Relaxed surfaces of SiTiAs (P4/nmm)

Miller indices refer to the conventional cell with roughly a = 3.5 Å, c = 7.6 Å. A slab's termination, or an adsorbate's site, needn't be the most stable one. Unless it was free, the lattice is the bulk crystal's, which may come from another functional.

A (001) slab (4 As, 4 Si and 4 Ti atoms), relaxed in r2SCAN:
12
Lattice="3.465 0 0 0 3.465 0 0 0 28.5827" pbc="T T F"
As 2.599 2.599 7.532
Ti 0.866 0.866 8.333
Si 2.599 0.866 10.393
Si 0.866 2.599 10.393
Ti 2.599 2.599 12.403
As 0.866 0.866 13.378
As 2.599 2.599 15.205
Ti 0.866 0.866 16.179
Si 2.599 0.866 18.19
Si 0.866 2.599 18.19
Ti 2.599 2.599 20.25
As 0.866 0.866 21.051
